Relaxed structures from a DFT study of gaseous SnH2(vinyl); name: dihydrido(vinyl)tin

They can include metastable forms and fragments. An ion may have rearranged or come apart. Learned potentials proposed many of the starting structures.

The neutral form of SnH2(vinyl) (2 C, 5 H and 1 Sn atoms, doublet), relaxed in ωB97X-D3(BJ):
8
pbc="F F F"
Sn -1.65 -0.126 0.228
H -2.232 -0.016 1.838
H -1.855 1.375 -0.576
C 1.26 0.048 -0.618
C 0.422 -0.572 0.208
H 0.926 0.819 -1.308
H 2.324 -0.181 -0.638
H 0.806 -1.348 0.866

The cation of SnH2(vinyl) (2 C, 5 H and 1 Sn atoms, charge +1, singlet), relaxed in ωB97X-D3(BJ):
8
pbc="F F F"
Sn -1.434 0.213 0.445
H -2.544 -0.311 1.594
H -1.911 1.374 -0.677
C 1.285 0.01 -0.632
C 0.492 -0.485 0.325
H 0.956 0.76 -1.346
H 2.313 -0.327 -0.735
H 0.843 -1.233 1.026

The anion of SnH2(vinyl) (2 C, 5 H and 1 Sn atoms, charge -1, singlet), relaxed in ωB97X-D3(BJ):
8
pbc="F F F"
Sn -0.224 0.105 1.764
H -2.011 0.286 1.728
H 0.02 1.88 1.892
C 0.715 -0.8 -1.107
C -0.03 0.086 -0.444
H 1.275 -1.573 -0.58
H 0.811 -0.809 -2.197
H -0.556 0.824 -1.056
